Relaxed structures from a DFT study of Mg in place of Zn paired with Mg in place of Zn at the 180° domain wall on (21-30) in wurtzite ZnO

They can include metastable forms and reference structures, such as a clean host or a free molecule. Learned potentials proposed many of the starting structures, and made any amorphous part.

The defect with the wall at one place (Mg2O108Zn106), relaxed in r2SCAN+rVV10:
216
Lattice="10.3901 0 0 0 8.5351 0 -0.0003 3.0373 28.6637" pbc="T T T"
O 2.859 0.241 0.387
O 8.054 0.242 0.386
Zn 4.887 0.257 0.398
Zn 10.083 0.257 0.399
Zn 2.289 2.05 0.757
Zn 7.484 2.05 0.756
O 0.261 2.068 0.752
O 5.456 2.068 0.751
O 2.856 5.735 1.462
Zn 4.882 5.742 1.477
O 8.051 5.735 1.461
Zn 10.077 5.741 1.478
O 0.281 7.566 1.796
Zn 2.255 7.557 1.782
O 5.476 7.566 1.795
Zn 7.45 7.557 1.781
O 2.875 2.685 2.502
Zn 4.847 2.688 2.495
O 8.071 2.685 2.501
Zn 10.043 2.687 2.497
O 0.279 4.511 2.862
Zn 2.251 4.512 2.851
O 5.474 4.511 2.861
Zn 7.446 4.512 2.85
O 2.872 8.173 3.551
Zn 4.842 8.178 3.556
O 8.067 8.173 3.55
Zn 10.037 8.178 3.558
O 0.275 1.469 3.91
Zn 2.246 1.463 3.91
O 5.47 1.469 3.908
Zn 7.441 1.463 3.908
O 2.872 5.12 4.617
Zn 4.843 5.123 4.621
O 8.067 5.12 4.615
Zn 10.038 5.123 4.623
O 0.275 6.953 4.96
Zn 2.248 6.952 4.956
O 5.47 6.953 4.958
Zn 7.443 6.951 4.955
O 2.871 2.074 5.67
Zn 4.844 2.076 5.668
O 8.067 2.075 5.666
Zn 10.04 2.075 5.671
O 0.274 3.903 6.028
Zn 2.247 3.902 6.025
O 5.469 3.904 6.026
Zn 7.442 3.903 6.023
O 2.872 7.56 6.718
Zn 4.844 7.561 6.719
O 8.067 7.56 6.717
Zn 10.039 7.561 6.721
O 0.275 0.854 7.078
Zn 2.247 0.852 7.076
O 5.469 0.855 7.073
Zn 7.441 0.853 7.07
O 2.872 4.51 7.787
Zn 4.845 4.513 7.787
O 8.067 4.512 7.784
Zn 10.04 4.512 7.79
O 0.274 6.344 8.129
Zn 2.245 6.341 8.123
O 5.47 6.344 8.126
Zn 7.441 6.342 8.123
O 2.87 1.459 8.838
Zn 4.841 1.466 8.83
O 8.069 1.462 8.828
Zn 10.041 1.465 8.837
O 0.274 3.291 9.197
Zn 2.244 3.286 9.188
O 5.469 3.291 9.192
Zn 7.44 3.287 9.184
Zn 10.044 6.949 9.894
O 2.875 6.953 9.884
Zn 4.848 6.953 9.89
O 8.071 6.953 9.884
O 0.277 8.778 10.248
O 5.472 8.78 10.236
Zn 7.446 8.783 10.24
Zn 2.249 8.776 10.254
O 8.076 3.898 10.944
O 2.874 3.895 10.952
Zn 4.849 3.906 10.959
Zn 10.05 3.905 10.968
O 0.262 5.729 11.286
Zn 2.288 5.723 11.27
O 5.448 5.729 11.279
Zn 7.477 5.719 11.269
O 2.867 9.392 11.998
Zn 4.892 9.42 11.981
O 8.036 9.394 11.99
Zn 10.07 9.407 11.991
Zn 2.287 2.667 12.348
Zn 7.485 2.674 12.339
O 0.258 2.68 12.363
O 5.456 2.693 12.358
O 2.332 6.341 13.137
Zn 5.495 6.335 13.144
O 7.521 6.332 13.131
Zn 0.301 6.363 13.143
Zn 2.931 8.141 13.514
Mg 8.09 8.142 13.486
O 4.963 8.165 13.498
O 10.083 8.158 13.513
Zn 0.301 3.305 14.23
O 2.33 3.289 14.21
Zn 5.501 3.297 14.226
O 7.527 3.286 14.208
Zn 2.927 5.112 14.531
O 4.902 5.121 14.546
Zn 8.125 5.111 14.52
O 10.103 5.13 14.542
Mg 0.338 8.779 15.238
O 2.299 8.774 15.244
O 7.527 8.774 15.244
Zn 5.556 8.783 15.257
Zn 2.94 2.062 15.596
O 4.911 2.067 15.611
Zn 8.135 2.072 15.607
O 10.11 2.061 15.606
Zn 0.339 5.737 16.311
O 2.313 5.731 16.299
Zn 5.542 5.734 16.306
O 7.512 5.729 16.296
Zn 2.944 7.559 16.652
O 4.915 7.561 16.657
Zn 8.139 7.555 16.665
O 10.113 7.568 16.651
Zn 0.341 2.683 17.365
O 2.315 2.677 17.361
Zn 5.538 2.682 17.372
O 7.509 2.679 17.368
Zn 2.937 4.509 17.703
O 4.911 4.512 17.708
Zn 8.132 4.511 17.706
O 10.105 4.511 17.711
Zn 0.339 8.161 18.418
O 2.314 8.165 18.414
Zn 5.537 8.167 18.42
O 7.509 8.165 18.42
Zn 2.937 9.995 18.771
O 4.91 9.995 18.773
Zn 8.136 9.994 18.774
O 10.108 9.994 18.771
Zn 0.342 5.117 19.473
O 2.314 5.117 19.467
Zn 5.535 5.119 19.471
O 7.508 5.118 19.469
Zn 2.938 6.946 19.823
O 4.91 6.947 19.826
Zn 8.133 6.945 19.828
O 10.106 6.946 19.827
Zn 0.341 10.602 20.532
O 2.313 10.603 20.532
Zn 5.536 10.603 20.534
O 7.508 10.603 20.533
Zn 2.938 3.898 20.876
O 4.911 3.899 20.878
Zn 8.133 3.898 20.877
O 10.106 3.897 20.878
Zn 0.341 7.556 21.587
O 2.314 7.555 21.583
Zn 5.535 7.556 21.587
O 7.508 7.555 21.586
Zn 2.938 9.383 21.939
O 4.91 9.384 21.942
Zn 8.133 9.383 21.941
O 10.106 9.384 21.941
Zn 0.341 4.507 22.639
O 2.313 4.507 22.636
Zn 5.536 4.507 22.639
O 7.508 4.507 22.636
Zn 2.938 6.335 22.992
O 4.91 6.336 22.993
Zn 8.133 6.335 22.993
O 10.106 6.335 22.993
Zn 0.339 9.993 23.704
O 2.313 9.991 23.701
Zn 5.534 9.993 23.704
O 7.508 9.992 23.701
Zn 2.94 3.286 24.04
O 4.91 3.289 24.045
Zn 8.135 3.287 24.041
O 10.105 3.289 24.046
Zn 0.341 6.947 24.752
O 2.312 6.941 24.751
Zn 5.536 6.947 24.752
O 7.507 6.942 24.752
Zn 2.94 8.768 25.104
O 4.91 8.772 25.11
Zn 8.135 8.767 25.104
O 10.106 8.772 25.11
Zn 0.336 3.897 25.811
O 2.308 3.898 25.799
Zn 5.531 3.897 25.811
O 7.503 3.899 25.8
Zn 2.935 5.722 26.165
O 4.906 5.725 26.159
Zn 8.13 5.722 26.165
O 10.102 5.725 26.159
Zn 0.332 9.387 26.879
O 2.306 9.378 26.865
Zn 5.527 9.388 26.879
O 7.501 9.379 26.866
Zn 2.9 11.203 27.184
O 4.926 11.21 27.199
Zn 8.095 11.203 27.184
O 10.121 11.21 27.2
O 2.326 6.342 27.909
O 7.521 6.342 27.909
Zn 0.297 6.36 27.905
Zn 5.492 6.361 27.904
Zn 2.894 8.153 28.263
O 4.923 8.168 28.274
Zn 8.09 8.153 28.263
O 10.118 8.168 28.275

The defect with the wall at one place (Mg2O108Zn106), relaxed in r2SCAN+rVV10:
216
Lattice="10.3901 0 0 0 8.5351 0 -0.0003 3.0373 28.6637" pbc="T T T"
O 2.86 0.241 0.387
O 8.055 0.241 0.387
Zn 4.889 0.257 0.399
Zn 10.084 0.257 0.399
Zn 2.291 2.049 0.757
Zn 7.486 2.049 0.756
O 0.262 2.068 0.752
O 5.457 2.068 0.752
O 2.857 5.735 1.46
Zn 4.883 5.742 1.476
O 8.052 5.735 1.46
Zn 10.078 5.742 1.476
O 0.282 7.566 1.796
Zn 2.256 7.557 1.783
O 5.477 7.566 1.796
Zn 7.451 7.557 1.782
O 2.877 2.684 2.503
Zn 4.848 2.687 2.497
O 8.072 2.685 2.502
Zn 10.044 2.687 2.497
Zn 2.252 4.513 2.849
Zn 7.447 4.512 2.848
O 0.28 4.511 2.859
O 5.475 4.511 2.86
O 2.873 8.172 3.552
Zn 4.843 8.177 3.558
O 8.068 8.172 3.551
Zn 10.039 8.177 3.558
O 0.276 1.468 3.909
Zn 2.248 1.463 3.911
O 5.471 1.468 3.91
Zn 7.442 1.463 3.909
O 2.873 5.121 4.614
Zn 4.844 5.124 4.619
O 8.068 5.121 4.613
Zn 10.039 5.124 4.618
O 0.276 6.953 4.96
Zn 2.249 6.952 4.959
O 5.471 6.954 4.962
Zn 7.444 6.952 4.958
O 2.873 2.073 5.67
Zn 4.846 2.074 5.671
O 8.068 2.074 5.668
Zn 10.04 2.074 5.669
O 0.276 3.903 6.021
Zn 2.248 3.903 6.02
O 5.471 3.903 6.022
Zn 7.443 3.903 6.018
O 2.873 7.56 6.722
Zn 4.845 7.562 6.723
O 8.068 7.56 6.72
Zn 10.041 7.562 6.721
O 0.277 0.855 7.076
Zn 2.249 0.853 7.078
O 5.469 0.855 7.08
Zn 7.442 0.853 7.074
O 2.873 4.512 7.78
Zn 4.845 4.513 7.781
O 8.069 4.513 7.777
Zn 10.04 4.513 7.781
O 0.275 6.342 8.129
Zn 2.248 6.341 8.13
O 5.471 6.342 8.131
Zn 7.443 6.342 8.13
O 2.873 1.462 8.841
Zn 4.847 1.463 8.844
O 8.069 1.462 8.834
Zn 10.042 1.464 8.837
O 0.276 3.293 9.186
Zn 2.246 3.292 9.182
O 5.47 3.294 9.188
Zn 7.441 3.291 9.178
O 2.875 6.947 9.891
O 8.065 6.948 9.892
Zn 4.847 6.952 9.89
Zn 10.037 6.952 9.888
O 0.277 8.778 10.243
Zn 2.247 8.772 10.243
Zn 7.441 8.78 10.24
O 5.468 8.779 10.252
O 2.877 3.903 10.943
O 8.072 3.903 10.938
Zn 4.851 3.902 10.953
Zn 10.045 3.9 10.952
O 0.282 5.728 11.292
Zn 2.253 5.728 11.304
O 5.471 5.731 11.302
Zn 7.446 5.724 11.309
O 2.874 9.379 12.012
Zn 4.847 9.388 12.025
O 8.068 9.382 12.004
Zn 10.041 9.397 12.004
O 0.26 2.681 12.344
Zn 2.285 2.674 12.326
O 5.45 2.677 12.342
Zn 7.479 2.671 12.319
O 8.05 6.348 13.049
Zn 4.879 6.375 13.046
Zn 10.076 6.359 13.033
O 2.852 6.355 13.052
O 0.222 8.178 13.42
Zn 2.259 8.159 13.402
O 5.491 8.172 13.41
Mg 7.482 8.159 13.402
Zn 0.3 3.304 14.211
O 2.332 3.282 14.193
Zn 5.492 3.304 14.203
O 7.52 3.281 14.191
Zn 2.892 5.093 14.562
O 4.921 5.114 14.554
Zn 8.095 5.09 14.552
O 10.126 5.116 14.557
Mg 0.301 8.787 15.277
O 2.294 8.781 15.268
Zn 5.53 8.787 15.281
O 7.567 8.775 15.256
Zn 2.937 2.056 15.586
O 4.911 2.067 15.598
Zn 8.132 2.075 15.597
O 10.106 2.075 15.603
Zn 0.335 5.735 16.309
O 2.311 5.733 16.306
Zn 5.535 5.732 16.298
O 7.506 5.728 16.302
Zn 2.94 7.563 16.646
O 4.913 7.561 16.657
Zn 8.136 7.553 16.667
O 10.108 7.559 16.666
Zn 0.344 2.691 17.361
O 2.317 2.681 17.354
Zn 5.537 2.686 17.363
O 7.507 2.683 17.362
Zn 2.939 4.508 17.711
O 4.911 4.514 17.71
Zn 8.133 4.509 17.714
O 10.105 4.513 17.718
Zn 0.343 8.16 18.427
O 2.317 8.164 18.416
Zn 5.537 8.168 18.424
O 7.507 8.165 18.424
Zn 2.936 9.996 18.763
O 4.91 9.997 18.766
Zn 8.135 9.995 18.766
O 10.109 9.996 18.765
Zn 0.342 5.119 19.477
O 2.314 5.118 19.471
Zn 5.536 5.119 19.472
O 7.508 5.119 19.473
Zn 2.938 6.947 19.825
O 4.911 6.947 19.827
Zn 8.134 6.946 19.831
O 10.106 6.946 19.834
Zn 0.341 10.603 20.528
O 2.314 10.602 20.527
Zn 5.536 10.603 20.528
O 7.509 10.603 20.528
Zn 2.939 3.897 20.877
O 4.911 3.898 20.878
Zn 8.134 3.897 20.878
O 10.106 3.897 20.881
Zn 0.342 7.557 21.592
O 2.314 7.556 21.586
Zn 5.536 7.557 21.587
O 7.508 7.556 21.589
Zn 2.939 9.385 21.936
O 4.911 9.386 21.938
Zn 8.134 9.385 21.938
O 10.107 9.386 21.939
Zn 0.342 4.507 22.64
O 2.314 4.506 22.637
Zn 5.536 4.507 22.638
O 7.508 4.506 22.637
Zn 2.939 6.334 22.992
O 4.911 6.335 22.993
Zn 8.134 6.334 22.994
O 10.106 6.335 22.996
Zn 0.34 9.994 23.702
O 2.314 9.992 23.699
Zn 5.535 9.993 23.701
O 7.509 9.992 23.7
Zn 2.941 3.286 24.041
O 4.911 3.289 24.046
Zn 8.136 3.286 24.041
O 10.106 3.289 24.047
Zn 0.343 6.947 24.754
O 2.314 6.941 24.752
Zn 5.537 6.947 24.752
O 7.508 6.941 24.753
Zn 2.941 8.768 25.102
O 4.912 8.773 25.108
Zn 8.136 8.768 25.102
O 10.107 8.773 25.109
Zn 0.337 3.897 25.812
O 2.31 3.898 25.8
Zn 5.532 3.897 25.811
O 7.505 3.898 25.801
Zn 2.936 5.722 26.165
O 4.908 5.725 26.159
Zn 8.131 5.722 26.166
O 10.103 5.725 26.16
Zn 0.334 9.388 26.878
O 2.308 9.378 26.864
Zn 5.529 9.388 26.877
O 7.503 9.379 26.864
Zn 2.901 11.203 27.184
O 4.928 11.21 27.2
Zn 8.097 11.203 27.184
O 10.123 11.21 27.2
O 2.328 6.341 27.91
O 7.522 6.342 27.91
Zn 0.299 6.36 27.905
Zn 5.494 6.36 27.905
Zn 2.896 8.153 28.261
O 4.925 8.169 28.273
Zn 8.091 8.153 28.261
O 10.12 8.168 28.273

The defect with the wall at one place (Mg2O108Zn106), relaxed in r2SCAN+rVV10:
216
Lattice="10.3901 0 0 0 8.5351 0 -0.0003 3.0373 28.6637" pbc="T T T"
O 2.862 0.241 0.391
O 8.058 0.241 0.391
Zn 4.891 0.257 0.402
Zn 10.087 0.257 0.403
Zn 2.293 2.049 0.758
Zn 7.488 2.049 0.758
O 0.265 2.068 0.754
O 5.459 2.068 0.754
O 2.859 5.735 1.464
Zn 4.885 5.742 1.48
O 8.054 5.735 1.463
Zn 10.08 5.742 1.479
O 0.284 7.566 1.8
Zn 2.259 7.557 1.786
O 5.479 7.566 1.8
Zn 7.453 7.557 1.786
O 2.879 2.685 2.504
Zn 4.85 2.688 2.498
O 8.074 2.685 2.503
Zn 10.046 2.688 2.498
O 0.282 4.511 2.863
Zn 2.255 4.513 2.853
O 5.477 4.511 2.863
Zn 7.449 4.512 2.852
O 2.875 8.172 3.556
Zn 4.846 8.177 3.562
O 8.07 8.172 3.555
Zn 10.041 8.177 3.562
O 0.278 1.469 3.91
Zn 2.25 1.463 3.912
O 5.473 1.469 3.911
Zn 7.444 1.463 3.91
O 2.875 5.121 4.618
Zn 4.846 5.124 4.623
O 8.07 5.121 4.616
Zn 10.041 5.123 4.622
O 0.278 6.953 4.964
Zn 2.251 6.952 4.963
O 5.473 6.953 4.965
Zn 7.446 6.951 4.961
O 2.875 2.075 5.67
Zn 4.847 2.076 5.671
O 8.07 2.075 5.668
Zn 10.042 2.076 5.669
O 0.278 3.904 6.026
Zn 2.25 3.903 6.026
O 5.473 3.904 6.027
Zn 7.445 3.903 6.024
O 2.875 7.559 6.726
Zn 4.848 7.56 6.727
O 8.07 7.559 6.724
Zn 10.043 7.56 6.726
O 0.279 0.854 7.074
Zn 2.251 0.853 7.076
O 5.472 0.855 7.078
Zn 7.444 0.853 7.071
O 2.875 4.513 7.786
Zn 4.847 4.513 7.787
O 8.071 4.514 7.783
Zn 10.043 4.514 7.786
O 0.277 6.343 8.136
Zn 2.25 6.342 8.136
O 5.473 6.343 8.137
Zn 7.446 6.343 8.135
O 2.875 1.464 8.837
Zn 4.848 1.464 8.839
O 8.071 1.465 8.829
Zn 10.043 1.464 8.832
O 0.278 3.292 9.191
Zn 2.25 3.292 9.192
O 5.472 3.293 9.193
Zn 7.444 3.292 9.187
O 2.877 6.948 9.898
Zn 4.851 6.95 9.9
O 8.068 6.95 9.898
Zn 10.041 6.951 9.898
O 0.28 8.781 10.239
Zn 2.25 8.778 10.24
O 5.469 8.781 10.248
Zn 7.443 8.786 10.237
O 8.071 3.899 10.945
O 2.875 3.897 10.954
Zn 4.848 3.902 10.953
Zn 10.043 3.901 10.95
O 0.28 5.728 11.301
Zn 2.25 5.724 11.301
O 5.469 5.73 11.31
Zn 7.443 5.721 11.303
O 2.874 9.385 12.007
Zn 4.846 9.384 12.017
O 8.068 9.388 11.998
Zn 10.039 9.393 11.996
O 0.28 2.683 12.362
Zn 2.251 2.679 12.367
O 5.475 2.678 12.358
Zn 7.451 2.677 12.355
O 2.875 6.342 13.066
O 8.07 6.336 13.062
Zn 10.044 6.336 13.067
Zn 4.848 6.353 13.079
O 0.22 8.171 13.407
Zn 2.255 8.158 13.382
O 5.49 8.165 13.396
Mg 7.481 8.159 13.387
O 2.865 3.296 14.111
Zn 4.894 3.318 14.104
O 8.05 3.295 14.107
Zn 10.081 3.321 14.112
O 0.266 5.13 14.473
Zn 2.294 5.106 14.462
O 5.454 5.128 14.472
Zn 7.487 5.107 14.454
O 7.565 8.768 15.243
Mg 0.302 8.788 15.262
O 2.293 8.773 15.254
Zn 5.526 8.787 15.262
Zn 2.907 2.034 15.619
O 4.934 2.055 15.613
Zn 8.1 2.051 15.631
O 10.126 2.064 15.615
Zn 0.307 5.74 16.345
O 2.337 5.733 16.322
Zn 5.502 5.737 16.338
O 7.527 5.73 16.32
Zn 2.94 7.558 16.638
Zn 8.135 7.549 16.659
O 4.913 7.567 16.652
O 10.109 7.564 16.66
Zn 0.341 2.688 17.355
O 2.316 2.679 17.362
Zn 5.534 2.683 17.36
O 7.506 2.682 17.372
Zn 2.937 4.508 17.71
O 4.91 4.507 17.721
Zn 8.132 4.511 17.713
O 10.105 4.509 17.726
Zn 0.346 8.166 18.424
O 2.319 8.167 18.412
Zn 5.54 8.173 18.422
O 7.51 8.168 18.421
Zn 2.94 9.993 18.773
O 4.912 9.999 18.773
Zn 8.14 9.993 18.777
O 10.112 9.998 18.771
Zn 0.346 5.119 19.485
O 2.317 5.116 19.476
Zn 5.54 5.119 19.482
O 7.511 5.117 19.478
Zn 2.94 6.947 19.82
O 4.914 6.949 19.823
Zn 8.136 6.947 19.826
O 10.109 6.948 19.83
Zn 0.344 10.603 20.533
O 2.317 10.603 20.533
Zn 5.539 10.604 20.534
O 7.512 10.603 20.535
Zn 2.942 3.897 20.882
O 4.914 3.898 20.884
Zn 8.137 3.898 20.883
O 10.109 3.897 20.886
Zn 0.345 7.558 21.59
O 2.317 7.555 21.584
Zn 5.538 7.557 21.586
O 7.511 7.556 21.587
Zn 2.942 9.383 21.941
O 4.914 9.385 21.942
Zn 8.137 9.383 21.942
O 10.109 9.386 21.943
Zn 0.345 4.507 22.645
O 2.317 4.507 22.642
Zn 5.539 4.507 22.644
O 7.511 4.507 22.643
Zn 2.942 6.336 22.992
O 4.914 6.337 22.994
Zn 8.137 6.336 22.994
O 10.109 6.336 22.996
Zn 0.343 9.993 23.706
O 2.317 9.991 23.703
Zn 5.538 9.993 23.705
O 7.511 9.991 23.703
Zn 2.944 3.286 24.044
O 4.914 3.288 24.05
Zn 8.139 3.286 24.045
O 10.109 3.288 24.051
Zn 0.345 6.947 24.754
O 2.317 6.942 24.753
Zn 5.54 6.947 24.753
O 7.511 6.942 24.754
Zn 2.944 8.768 25.106
O 4.915 8.773 25.112
Zn 8.139 8.768 25.106
O 10.11 8.773 25.112
Zn 0.34 3.897 25.815
O 2.313 3.898 25.804
Zn 5.535 3.897 25.815
O 7.508 3.898 25.804
Zn 2.939 5.723 26.166
O 4.911 5.725 26.16
Zn 8.134 5.722 26.167
O 10.106 5.725 26.161
Zn 0.337 9.387 26.881
O 2.311 9.378 26.867
Zn 5.531 9.388 26.881
O 7.506 9.379 26.868
Zn 2.904 11.203 27.188
O 4.93 11.21 27.204
Zn 8.1 11.203 27.188
O 10.126 11.21 27.204
O 2.331 6.342 27.911
O 7.525 6.342 27.911
Zn 0.302 6.361 27.907
Zn 5.496 6.361 27.906
Zn 2.899 8.153 28.265
O 4.927 8.169 28.276
Zn 8.094 8.153 28.264
O 10.122 8.168 28.277

The defect with the wall at one place (Mg2O108Zn106), relaxed in r2SCAN+rVV10:
216
Lattice="10.3901 0 0 0 8.5351 0 -0.0003 3.0373 28.6637" pbc="T T T"
O 2.863 0.241 0.39
O 8.058 0.242 0.389
Zn 4.892 0.256 0.4
Zn 10.087 0.256 0.401
Zn 2.294 2.049 0.759
Zn 7.489 2.05 0.758
O 0.265 2.067 0.754
O 5.46 2.068 0.754
O 2.86 5.735 1.464
Zn 4.887 5.742 1.48
O 8.055 5.735 1.463
Zn 10.082 5.742 1.479
O 0.285 7.566 1.798
Zn 2.26 7.558 1.785
O 5.48 7.566 1.798
Zn 7.454 7.558 1.784
O 2.88 2.685 2.504
Zn 4.852 2.688 2.498
O 8.075 2.685 2.504
Zn 10.047 2.688 2.498
O 0.283 4.512 2.863
Zn 2.256 4.513 2.853
O 5.478 4.511 2.864
Zn 7.451 4.513 2.852
O 2.876 8.173 3.554
Zn 4.847 8.178 3.56
O 8.071 8.173 3.553
Zn 10.041 8.178 3.559
O 0.279 1.469 3.911
Zn 2.25 1.463 3.912
O 5.474 1.469 3.912
Zn 7.446 1.464 3.911
O 2.876 5.121 4.618
Zn 4.847 5.124 4.623
O 8.071 5.122 4.617
Zn 10.042 5.124 4.623
O 0.279 6.954 4.962
Zn 2.252 6.952 4.959
O 5.474 6.954 4.963
Zn 7.447 6.953 4.96
O 2.876 2.075 5.67
Zn 4.848 2.076 5.672
O 8.071 2.076 5.67
Zn 10.043 2.077 5.671
O 0.278 3.904 6.027
Zn 2.251 3.903 6.025
O 5.473 3.904 6.027
Zn 7.445 3.904 6.025
O 2.875 7.561 6.721
Zn 4.848 7.563 6.724
O 8.071 7.562 6.722
Zn 10.043 7.563 6.723
O 0.279 0.856 7.077
Zn 2.251 0.855 7.077
O 5.472 0.856 7.08
Zn 7.445 0.855 7.076
O 2.875 4.512 7.785
Zn 4.848 4.513 7.788
O 8.071 4.514 7.784
Zn 10.043 4.514 7.787
O 0.278 6.344 8.13
Zn 2.25 6.343 8.129
O 5.472 6.343 8.132
Zn 7.444 6.344 8.131
O 2.875 1.465 8.837
Zn 4.848 1.466 8.841
O 8.07 1.467 8.835
Zn 10.043 1.467 8.835
O 0.278 3.294 9.194
Zn 2.251 3.293 9.193
O 5.472 3.294 9.195
Zn 7.444 3.295 9.191
O 2.875 6.952 9.889
Zn 4.848 6.953 9.893
O 8.068 6.954 9.89
Zn 10.041 6.953 9.89
O 0.277 8.782 10.242
Zn 2.249 8.779 10.243
O 5.471 8.781 10.248
Zn 7.447 8.787 10.245
O 2.876 3.9 10.954
Zn 4.849 3.903 10.959
O 8.07 3.903 10.952
Zn 10.043 3.901 10.957
O 0.278 5.733 11.294
Zn 2.248 5.73 11.291
O 5.47 5.735 11.301
Zn 7.444 5.731 11.299
O 2.872 9.386 12.005
Zn 4.843 9.389 12.01
O 8.064 9.38 12.012
Zn 10.039 9.393 11.997
O 0.275 2.684 12.366
Zn 2.246 2.679 12.358
O 5.474 2.681 12.363
Zn 7.448 2.677 12.352
O 2.875 6.345 13.052
Zn 4.847 6.349 13.067
Zn 10.043 6.339 13.056
O 8.067 6.352 13.057
O 0.26 8.173 13.418
Zn 2.233 8.164 13.407
O 5.487 8.172 13.419
Mg 7.449 8.17 13.424
O 2.884 3.29 14.117
Zn 4.859 3.298 14.132
O 8.074 3.284 14.121
Zn 10.052 3.301 14.142
Zn 2.286 5.114 14.439
Zn 7.485 5.109 14.434
O 0.26 5.125 14.454
O 5.455 5.121 14.453
O 8.093 8.789 15.15
O 2.826 8.781 15.166
Zn 4.86 8.806 15.151
Mg 10.088 8.802 15.178
O 0.265 2.078 15.531
Zn 2.291 2.076 15.518
O 5.456 2.071 15.526
Zn 7.488 2.051 15.52
Zn 0.301 5.737 16.325
O 2.332 5.718 16.307
Zn 5.497 5.742 16.315
O 7.527 5.73 16.302
Zn 2.894 7.526 16.683
Zn 8.105 7.539 16.671
O 4.919 7.553 16.666
O 10.141 7.552 16.674
Zn 0.308 2.691 17.394
O 2.337 2.681 17.385
Zn 5.498 2.687 17.392
O 7.525 2.681 17.379
Zn 2.937 4.503 17.704
O 4.911 4.514 17.712
Zn 8.125 4.506 17.697
O 10.099 4.512 17.719
Zn 0.341 8.162 18.424
O 2.314 8.165 18.428
Zn 5.536 8.169 18.411
O 7.509 8.165 18.416
Zn 2.937 9.993 18.773
O 4.91 9.992 18.78
Zn 8.132 9.995 18.769
O 10.105 9.992 18.78
Zn 0.346 5.122 19.479
O 2.317 5.119 19.472
Zn 5.541 5.123 19.475
O 7.511 5.118 19.469
Zn 2.944 6.944 19.833
Zn 8.136 6.944 19.826
O 10.107 6.947 19.836
O 4.915 6.95 19.827
Zn 0.345 10.602 20.54
O 2.316 10.601 20.538
Zn 5.54 10.603 20.54
O 7.511 10.601 20.535
Zn 2.94 3.897 20.876
O 4.913 3.899 20.878
Zn 8.136 3.897 20.873
O 10.109 3.897 20.88
Zn 0.344 7.557 21.593
O 2.317 7.555 21.591
Zn 5.54 7.557 21.588
O 7.512 7.555 21.587
Zn 2.942 9.383 21.945
O 4.914 9.384 21.946
Zn 8.136 9.383 21.942
O 10.109 9.384 21.947
Zn 0.345 4.506 22.641
O 2.317 4.506 22.639
Zn 5.539 4.507 22.639
O 7.511 4.505 22.637
Zn 2.943 6.333 22.995
O 4.915 6.335 22.995
Zn 8.137 6.333 22.993
O 10.109 6.334 22.998
Zn 0.343 9.993 23.709
O 2.316 9.991 23.707
Zn 5.538 9.993 23.708
O 7.511 9.991 23.704
Zn 2.943 3.286 24.043
O 4.914 3.289 24.047
Zn 8.138 3.286 24.041
O 10.109 3.289 24.049
Zn 0.345 6.946 24.755
O 2.317 6.94 24.755
Zn 5.54 6.946 24.753
O 7.511 6.941 24.753
Zn 2.944 8.766 25.108
O 4.914 8.771 25.113
Zn 8.139 8.767 25.106
O 10.109 8.771 25.113
Zn 0.34 3.897 25.813
O 2.313 3.898 25.803
Zn 5.535 3.897 25.812
O 7.508 3.898 25.802
Zn 2.939 5.722 26.168
O 4.911 5.725 26.161
Zn 8.134 5.722 26.166
O 10.105 5.724 26.162
Zn 0.336 9.387 26.882
O 2.31 9.378 26.869
Zn 5.532 9.387 26.881
O 7.506 9.379 26.868
Zn 2.904 11.203 27.186
O 4.931 11.21 27.202
Zn 8.1 11.204 27.186
O 10.126 11.209 27.203
O 2.331 6.342 27.912
O 7.525 6.342 27.911
Zn 0.302 6.36 27.907
Zn 5.496 6.36 27.907
Zn 2.899 8.153 28.266
O 4.928 8.168 28.277
Zn 8.093 8.153 28.265
O 10.123 8.167 28.277
